Relaxed structures from a DFT study of these cases:
- pseudomorphic Pb on Mo(100)
- Pb (Fm-3m)

They can include metastable forms and reference structures, such as a clean host or a free molecule. Learned potentials proposed many of the starting structures, and made any amorphous part.

Whole layers (Mo10Pb, net moment 0.9 μB), relaxed in r2SCAN+rVV10 with the first 2 atoms held:
11
Lattice="3.1433 0 0 0 3.1433 0 0 0 36.1" pbc="T T F"
Mo 0 0 2
Mo 1.572 1.572 3.572
Mo 0 0 5.132
Mo 1.572 1.572 6.699
Mo 0 0 8.288
Mo 1.572 1.572 9.835
Mo 0 0 11.437
Mo 1.572 1.572 12.978
Mo 0 0 14.59
Mo 1.572 1.572 16.011
Pb 0 0 18.197

Whole layers (Mo10Pb), relaxed in PBEsol with the first 2 atoms held:
11
Lattice="3.1296 0 0 0 3.1296 0 0 0 35.9426" pbc="T T F"
Mo 0 0 1.991
Mo 1.565 1.565 3.556
Mo 0 0 5.104
Mo 1.565 1.565 6.666
Mo 0 0 8.244
Mo 1.565 1.565 9.786
Mo 0 0 11.38
Mo 1.565 1.565 12.92
Mo 0 0 14.517
Mo 1.565 1.565 15.94
Pb 0 0 18.123

Whole layers (Mo10Pb), relaxed in rev-vdW-DF2 with the first 2 atoms held:
11
Lattice="3.1486 0 0 0 3.1486 0 0 0 36.161" pbc="T T F"
Mo 0 0 2.003
Mo 1.574 1.574 3.578
Mo 0 0 5.139
Mo 1.574 1.574 6.708
Mo 0 0 8.298
Mo 1.574 1.574 9.845
Mo 0 0 11.452
Mo 1.574 1.574 12.998
Mo 0 0 14.608
Mo 1.574 1.574 16.038
Pb 0 0 18.259

Whole layers (Mo10Pb), relaxed in RPBE with the first 2 atoms held:
11
Lattice="3.1749 0 0 0 3.1749 0 0 0 36.4628" pbc="T T F"
Mo 0 0 2.02
Mo 1.587 1.587 3.608
Mo 0 0 5.183
Mo 1.587 1.587 6.765
Mo 0 0 8.368
Mo 1.587 1.587 9.93
Mo 0 0 11.548
Mo 1.587 1.587 13.108
Mo 0 0 14.733
Mo 1.587 1.587 16.17
Pb 0 0 18.434

Whole layers (Mo10Pb2, net moment 0.8 μB), relaxed in r2SCAN+rVV10 with the first 2 atoms held:
12
Lattice="3.1433 0 0 0 3.1433 0 0 0 36.1" pbc="T T F"
Mo 0 0 2
Mo 1.572 1.572 3.572
Mo 0.001 0.001 5.138
Mo 1.573 1.573 6.695
Mo 0.002 0.002 8.291
Mo 1.574 1.574 9.832
Mo 0.003 0.003 11.447
Mo 1.575 1.575 12.971
Mo 0.004 0.004 14.588
Mo 1.576 1.576 16.032
Pb 0.004 0.004 18.052
Pb 0.006 0.006 21.117

Whole layers (Mo10Pb2), relaxed in PBEsol with the first 2 atoms held:
12
Lattice="3.1296 0 0 0 3.1296 0 0 0 35.9426" pbc="T T F"
Mo 0 0 1.991
Mo 1.565 1.565 3.556
Mo 0 0 5.109
Mo 1.565 1.565 6.663
Mo 0 0 8.247
Mo 1.565 1.565 9.783
Mo 0 0 11.389
Mo 1.565 1.565 12.911
Mo 0.001 0.001 14.513
Mo 1.565 1.565 15.96
Pb 0 0 17.985
Pb 3.128 3.128 21.043

Whole layers (Mo10Pb2), relaxed in rev-vdW-DF2 with the first 2 atoms held:
12
Lattice="3.1486 0 0 0 3.1486 0 0 0 36.161" pbc="T T F"
Mo 0 0 2.003
Mo 1.574 1.574 3.578
Mo 0 0 5.144
Mo 1.575 1.575 6.704
Mo 0.001 0.001 8.301
Mo 1.575 1.575 9.842
Mo 0.001 0.001 11.461
Mo 1.575 1.575 12.989
Mo 0.001 0.001 14.605
Mo 1.575 1.575 16.056
Pb 0 0 18.111
Pb 3.147 3.147 21.215

Whole layers (Mo10Pb2), relaxed in RPBE with the first 2 atoms held:
12
Lattice="3.1749 0 0 0 3.1749 0 0 0 36.4628" pbc="T T F"
Mo 0 0 2.02
Mo 1.587 1.587 3.608
Mo 0 0 5.188
Mo 1.588 1.588 6.761
Mo 0.001 0.001 8.371
Mo 1.589 1.589 9.927
Mo 0.002 0.002 11.557
Mo 1.59 1.59 13.098
Mo 0.003 0.003 14.73
Mo 1.59 1.59 16.19
Pb 0.002 0.002 18.279
Pb 0.007 0.007 21.443

Whole layers (Mo10Pb3), relaxed in PBEsol with the first 2 atoms held:
13
Lattice="3.1296 0 0 0 3.1296 0 0 0 35.9426" pbc="T T F"
Mo 0 0 1.991
Mo 1.565 1.565 3.556
Mo 0 0 5.106
Mo 1.565 1.565 6.665
Mo 0 0 8.246
Mo 1.565 1.565 9.784
Mo 0 0 11.383
Mo 1.565 1.565 12.916
Mo 0 0 14.515
Mo 1.565 1.565 15.946
Pb 3.125 3.125 18.087
Pb 1.419 1.419 21.092
Pb 3.071 3.071 23.79

Whole layers (Mo10Pb3), relaxed in rev-vdW-DF2 with the first 2 atoms held:
13
Lattice="3.1486 0 0 0 3.1486 0 0 0 36.161" pbc="T T F"
Mo 0 0 2.003
Mo 1.574 1.574 3.578
Mo 0 0 5.141
Mo 1.574 1.574 6.706
Mo 0.001 0.001 8.3
Mo 1.575 1.575 9.844
Mo 0.001 0.001 11.456
Mo 1.575 1.575 12.994
Mo 0.001 0.001 14.607
Mo 1.576 1.576 16.044
Pb 3.141 3.141 18.217
Pb 1.264 1.264 21.307
Pb 3.002 3.002 24.073

Whole layers (Mo10Pb3), relaxed in RPBE with the first 2 atoms held:
13
Lattice="3.1749 0 0 0 3.1749 0 0 0 36.4628" pbc="T T F"
Mo 0 0 2.02
Mo 1.587 1.587 3.608
Mo 0 0 5.185
Mo 1.587 1.587 6.763
Mo 0 0 8.369
Mo 1.588 1.588 9.928
Mo 0.001 0.001 11.55
Mo 1.589 1.589 13.102
Mo 0.002 0.002 14.73
Mo 1.59 1.59 16.175
Pb 3.171 3.171 18.395
Pb 1.256 1.256 21.663
Pb 2.989 2.989 24.465

Whole layers (Mo10Pb3, net moment 0.8 μB), relaxed in r2SCAN+rVV10 with the first 2 atoms held:
13
Lattice="3.1433 0 0 0 3.1433 0 0 0 36.1" pbc="T T F"
Mo 0 0 2
Mo 1.572 1.572 3.572
Mo 0.002 0.002 5.135
Mo 1.576 1.576 6.696
Mo 0.007 0.007 8.289
Mo 1.581 1.581 9.834
Mo 0.012 0.012 11.441
Mo 1.585 1.585 12.973
Mo 0.015 0.015 14.585
Mo 1.587 1.587 16.019
Pb 3.14 3.14 18.107
Pb 0.723 0.723 21.218
Pb 2.736 2.736 24.067

Whole layers (Mo10Pb3, net moment 0.8 μB), relaxed in r2SCAN+rVV10 with the first 2 atoms held:
13
Lattice="3.1433 0 0 0 3.1433 0 0 0 36.1" pbc="T T F"
Mo 0 0 2
Mo 1.572 1.572 3.572
Mo 3.142 3.142 5.136
Mo 1.569 1.569 6.696
Mo 3.14 3.14 8.289
Mo 1.568 1.568 9.834
Mo 3.139 3.139 11.442
Mo 1.566 1.566 12.973
Mo 3.136 3.136 14.585
Mo 1.564 1.564 16.02
Pb 3.114 3.114 18.107
Pb 0.658 0.658 21.228
Pb 2.67 2.67 24.08

Whole layers (Mo10Pb, net moment 0.9 μB), relaxed in PBEsol with the first 2 atoms held:
11
Lattice="3.1296 0 0 0 3.1296 0 0 0 35.9426" pbc="T T F"
Mo 0 0 1.991
Mo 1.565 1.565 3.556
Mo 0 0 5.092
Mo 1.565 1.565 6.678
Mo 0 0 8.228
Mo 1.565 1.565 9.815
Mo 0 0 11.351
Mo 1.565 1.565 12.935
Mo 0 0 14.412
Pb 1.565 1.565 16.413
Mo 0 0 18.287

Whole layers (Mo10Pb), relaxed in rev-vdW-DF2 with the first 2 atoms held:
11
Lattice="3.1486 0 0 0 3.1486 0 0 0 36.161" pbc="T T F"
Mo 0 0 2.003
Mo 1.574 1.574 3.578
Mo 0 0 5.126
Mo 1.574 1.574 6.72
Mo 0 0 8.281
Mo 1.574 1.574 9.874
Mo 0 0 11.422
Mo 1.574 1.574 13.017
Mo 0 0 14.499
Pb 1.575 1.575 16.603
Mo 0.001 0.001 18.584

Whole layers (Mo10Pb, net moment 1.5 μB), relaxed in RPBE with the first 2 atoms held:
11
Lattice="3.1749 0 0 0 3.1749 0 0 0 36.4628" pbc="T T F"
Mo 0 0 2.02
Mo 1.587 1.587 3.608
Mo 0 0 5.169
Mo 1.588 1.588 6.776
Mo 0 0 8.348
Mo 1.588 1.588 9.957
Mo 3.174 3.174 11.513
Mo 1.583 1.583 13.129
Mo 3.158 3.158 14.613
Pb 1.731 1.731 16.796
Mo 0.228 0.228 18.793

Whole layers (Mo10Pb, net moment 2.4 μB), relaxed in r2SCAN+rVV10 with the first 2 atoms held:
11
Lattice="3.1433 0 0 0 3.1433 0 0 0 36.1" pbc="T T F"
Mo 0 0 2
Mo 1.572 1.572 3.572
Mo 0 0 5.113
Mo 1.572 1.572 6.709
Mo 0 0 8.264
Mo 1.572 1.572 9.867
Mo 0.001 0.001 11.4
Mo 1.572 1.572 13.005
Mo 3.143 3.143 14.473
Pb 1.573 1.573 16.46
Mo 0.002 0.002 18.388
